Relaxed structures: I41/amd Sn(101) on Pm-3m YMg(100)

6 cells of Sn(101) on 8 of YMg(100), with [11-1] along [012]; the film is strained by +3.4% and −3.9% in the plane and +0.6% along its normal. The learned potential PET-MAD placed the film on the substrate, for up to three pairs of terminations. DFT then relaxed up to 6 Å on each side of the interface, with the rest of the substrate held and the rest of the film rigid, and the same atoms of each slab alone.

The interface (Mg32Sn60Y32), relaxed in r2SCAN+rVV10:
124
Lattice="3.8025 7.6049 0 -11.4074 7.6049 0 0 0 40.32" pbc="T T F"
Mg -1.902 1.901 6.58
Mg -5.704 5.703 6.58
Mg -1.902 5.703 6.58
Mg 1.901 5.703 6.58
Mg -9.507 9.506 6.58
Mg -5.704 9.506 6.58
Mg -1.902 9.506 6.58
Mg -5.704 13.308 6.58
Y -3.805 3.802 8.524
Y -0.002 3.802 8.524
Y -7.607 7.605 8.524
Y -3.805 7.605 8.524
Y -0.002 7.605 8.524
Y 3.8 7.605 8.524
Y -7.607 11.407 8.524
Y -3.805 11.407 8.524
Mg -1.9 1.901 10.434
Mg -5.702 5.703 10.434
Mg -1.9 5.703 10.434
Mg 1.903 5.703 10.434
Mg -9.505 9.506 10.434
Mg -5.702 9.506 10.434
Mg -1.9 9.506 10.434
Mg -5.702 13.308 10.434
Y 0 0 12.308
Y -3.803 3.802 12.308
Y 0 3.802 12.308
Y -7.605 7.605 12.308
Y -3.802 7.605 12.308
Y 0 7.605 12.308
Y -7.605 11.407 12.308
Y -3.803 11.407 12.308
Mg -1.901 1.901 14.21
Mg -5.704 5.704 14.21
Mg -1.901 5.704 14.21
Mg 1.901 5.704 14.21
Mg -9.506 9.506 14.21
Mg -5.704 9.506 14.21
Mg -1.901 9.506 14.21
Mg -5.704 13.309 14.21
Y -3.861 3.802 16.038
Y 0.022 3.833 16.003
Y -3.808 7.564 16.078
Y 0.042 7.641 16.07
Y -7.553 11.351 16.116
Y -3.788 11.463 16.146
Y -7.606 15.166 16.095
Y -7.682 7.626 16.158
Mg -1.776 2.058 17.811
Mg 1.887 5.537 17.944
Mg -1.836 5.641 17.861
Mg -2.018 9.44 17.873
Mg -9.647 9.673 17.998
Mg -5.775 13.232 18.042
Mg -5.683 5.827 18.061
Mg -5.603 9.403 18.097
Y -3.855 3.676 19.592
Y 0.145 7.67 19.6
Y -0.119 0.121 19.722
Y -7.799 7.608 19.905
Y -7.692 11.318 20.04
Y -3.754 11.396 20.027
Y -3.32 7.379 20.154
Y -0.258 4.049 20.379
Sn -5.527 9.243 21.129
Sn -5.683 5.688 21.305
Sn 2.052 5.907 21.64
Sn -9.826 9.354 21.615
Sn -5.931 13.414 21.614
Sn -2.139 1.731 21.744
Sn -1.487 9.565 21.754
Sn -2.935 4.691 22.314
Sn -0.83 6.637 22.381
Sn -7.447 10.376 23.024
Sn -3.752 11.459 23.317
Sn -4.433 7.455 23.381
Sn 0.452 3.429 23.848
Sn 2.324 6.856 24.455
Sn -6.03 13.075 24.603
Sn -2.14 2.211 24.821
Sn -1.418 9.68 24.82
Sn -7.297 8.261 24.972
Sn -3.157 5.098 25.242
Sn -6.174 5.535 25.319
Sn -0.65 6.805 25.342
Sn -10.387 8.385 25.387
Sn -4.464 9.484 25.587
Sn -8.629 11.795 25.584
Sn 0.03 4.742 27.58
Sn -3.772 7.277 27.58
Sn 1.932 8.544 27.58
Sn -7.575 9.812 27.58
Sn -1.871 11.079 27.58
Sn -5.673 13.614 27.58
Sn 0.898 1.928 28.274
Sn -2.904 4.463 28.274
Sn 2.799 5.731 28.274
Sn -6.707 6.998 28.274
Sn -1.003 8.266 28.274
Sn -4.806 10.801 28.274
Sn -2.348 2.355 30.409
Sn -6.15 4.89 30.409
Sn -0.446 6.158 30.409
Sn -9.953 7.425 30.409
Sn -4.249 8.693 30.409
Sn -8.051 11.228 30.409
Sn 0.421 3.339 31.087
Sn -3.381 5.873 31.087
Sn 2.323 7.141 31.087
Sn -7.184 8.409 31.087
Sn -1.48 9.676 31.087
Sn -5.282 12.211 31.087
Sn -2.778 3.693 33.149
Sn -6.58 6.228 33.149
Sn -0.876 7.495 33.149
Sn -10.383 8.763 33.149
Sn -4.679 10.03 33.149
Sn -8.481 12.565 33.149
Sn -0.015 4.712 33.785
Sn -3.817 7.247 33.785
Sn 1.887 8.515 33.785
Sn -7.62 9.782 33.785
Sn -1.916 11.05 33.785
Sn -5.718 13.585 33.785

The strained slab of I41/amd Sn(101) alone (Sn60), relaxed in r2SCAN+rVV10:
60
Lattice="3.8025 7.6049 0 -11.4074 7.6049 0 0 0 25.6" pbc="T T F"
Sn -1.163 8.464 6.716
Sn -3.042 4.64 6.761
Sn -6.818 7.21 6.936
Sn -4.919 11.004 6.96
Sn -7.788 10.109 7.382
Sn -5.882 13.914 7.383
Sn 0.726 1.544 7.452
Sn 2.632 5.344 7.454
Sn -2.33 1.884 7.722
Sn -5.909 4.352 7.662
Sn -0.419 5.728 7.726
Sn -4.011 8.141 7.669
Sn -1.548 9.627 9.539
Sn -3.448 5.829 9.565
Sn 0.256 3.488 9.722
Sn 2.167 7.284 9.734
Sn -7.218 8.409 9.771
Sn -5.329 12.22 9.779
Sn -10.155 8.13 10.392
Sn -8.265 11.92 10.396
Sn -2.666 3.05 10.516
Sn -6.373 5.58 10.453
Sn -0.762 6.863 10.529
Sn -4.468 9.391 10.451
Sn -0.077 4.745 12.568
Sn -3.879 7.28 12.568
Sn 1.824 8.548 12.568
Sn -7.682 9.815 12.568
Sn -1.978 11.083 12.568
Sn -5.781 13.618 12.568
Sn 0.791 1.932 13.262
Sn -3.012 4.467 13.262
Sn 2.692 5.734 13.262
Sn -6.814 7.002 13.262
Sn -1.111 8.269 13.262
Sn -4.913 10.804 13.262
Sn -2.455 2.359 15.397
Sn -6.258 4.894 15.397
Sn -0.554 6.161 15.397
Sn -10.06 7.429 15.397
Sn -4.356 8.697 15.397
Sn -8.159 11.231 15.397
Sn 0.314 3.342 16.075
Sn -3.488 5.877 16.075
Sn 2.215 7.145 16.075
Sn -7.291 8.412 16.075
Sn -1.587 9.68 16.075
Sn -5.39 12.215 16.075
Sn -2.885 3.696 18.137
Sn -6.688 6.231 18.137
Sn -0.984 7.499 18.137
Sn -10.49 8.766 18.137
Sn -4.786 10.034 18.137
Sn -8.589 12.569 18.137
Sn -0.122 4.716 18.773
Sn -3.924 7.251 18.773
Sn 1.779 8.518 18.773
Sn -7.727 9.786 18.773
Sn -2.023 11.053 18.773
Sn -5.826 13.588 18.773

The interface (Mg32Sn60Y32), relaxed in r2SCAN+rVV10:
124
Lattice="3.8025 7.6049 0 -11.4074 7.6049 0 0 0 40.32" pbc="T T F"
Y -0.003 0.002 6.753
Y -3.805 3.804 6.753
Y -0.003 3.804 6.753
Y -7.608 7.607 6.753
Y -3.805 7.607 6.753
Y -0.003 7.607 6.753
Y -7.608 11.409 6.753
Y -3.805 11.409 6.753
Mg -1.902 1.904 8.58
Mg -5.704 5.707 8.58
Mg -1.902 5.707 8.58
Mg 1.901 5.707 8.58
Mg -9.507 9.509 8.58
Mg -5.704 9.509 8.58
Mg -1.902 9.509 8.58
Mg -5.704 13.311 8.58
Y -0.004 0.003 10.477
Y -3.806 3.805 10.477
Y -0.004 3.805 10.477
Y -7.609 7.607 10.477
Y -3.806 7.607 10.477
Y -0.004 7.607 10.477
Y -7.609 11.41 10.477
Y -3.806 11.41 10.477
Mg -1.901 1.901 12.369
Mg -5.704 5.704 12.369
Mg -1.901 5.704 12.369
Mg 1.901 5.704 12.369
Mg -9.506 9.506 12.369
Mg -5.704 9.506 12.369
Mg -1.901 9.506 12.369
Mg -5.704 13.309 12.369
Y 0 0 14.271
Y -3.803 3.802 14.271
Y 0 3.802 14.271
Y -7.605 7.605 14.271
Y -3.802 7.605 14.271
Y 0 7.605 14.271
Y -7.605 11.407 14.271
Y -3.803 11.407 14.271
Mg -1.875 1.845 16.113
Mg -5.676 5.718 16.117
Mg -1.945 5.719 16.121
Mg 1.902 5.687 16.107
Mg -9.532 9.525 16.145
Mg -1.858 9.466 16.106
Mg -5.682 13.289 16.13
Mg -5.744 9.555 16.152
Y -3.876 7.664 17.872
Y -3.658 11.438 17.902
Y -3.745 3.682 17.983
Y -0.113 3.837 17.993
Y 0.034 7.515 17.969
Y -7.677 11.433 17.991
Y -7.537 15.158 17.996
Y -7.639 7.636 18.084
Mg -5.567 9.799 19.759
Mg -5.541 5.675 19.859
Mg -2.334 5.866 19.887
Mg -1.893 9.336 19.852
Mg -5.551 13.012 19.935
Mg -9.787 9.782 20.026
Mg -1.757 1.528 20.095
Mg 1.993 5.673 20.078
Sn -0.249 7.292 21.213
Sn -10.855 7.441 21.206
Sn -3.375 11.386 21.238
Sn -3.543 3.465 21.285
Sn -0.521 4.087 21.348
Sn -4.205 7.842 21.277
Sn -7.668 11.171 21.323
Sn -7.389 8.11 21.393
Sn -5.539 12.514 22.919
Sn -5.324 5.604 22.989
Sn 1.971 7.69 22.986
Sn -2.066 9.062 23.036
Sn 2.389 4.844 23.715
Sn -10.514 8.738 23.904
Sn -7.678 7.068 24.318
Sn -3.372 3.755 24.399
Sn -0.335 3.894 24.422
Sn -5.324 10.184 24.675
Sn -1.534 6.707 25.011
Sn -4.453 7.414 25.328
Sn -8.21 10.029 25.358
Sn -2.578 11.213 25.369
Sn -6.888 13.745 25.406
Sn 0.716 8.566 25.454
Sn -0.065 2.717 27.373
Sn -3.868 5.252 27.373
Sn 1.836 6.519 27.373
Sn -7.67 7.787 27.373
Sn -1.967 9.054 27.373
Sn -5.769 11.589 27.373
Sn -3 2.439 28.067
Sn -6.803 4.973 28.067
Sn -1.099 6.241 28.067
Sn -10.605 7.508 28.067
Sn -4.901 8.776 28.067
Sn -8.704 11.311 28.067
Sn -0.542 4.133 30.203
Sn -4.345 6.668 30.203
Sn 1.359 7.936 30.203
Sn -8.147 9.203 30.203
Sn -2.444 10.47 30.203
Sn -6.246 13.005 30.203
Sn 0.326 1.314 30.881
Sn -3.477 3.849 30.881
Sn 2.227 5.116 30.881
Sn -7.279 6.384 30.881
Sn -1.576 7.651 30.881
Sn -5.378 10.186 30.881
Sn -0.972 5.47 32.942
Sn -4.775 8.005 32.942
Sn 0.929 9.273 32.942
Sn -8.577 10.54 32.942
Sn -2.873 11.808 32.942
Sn -6.676 14.343 32.942
Sn -0.11 2.688 33.578
Sn -3.913 5.223 33.578
Sn 1.791 6.49 33.578
Sn -7.715 7.758 33.578
Sn -2.012 9.025 33.578
Sn -5.814 11.56 33.578
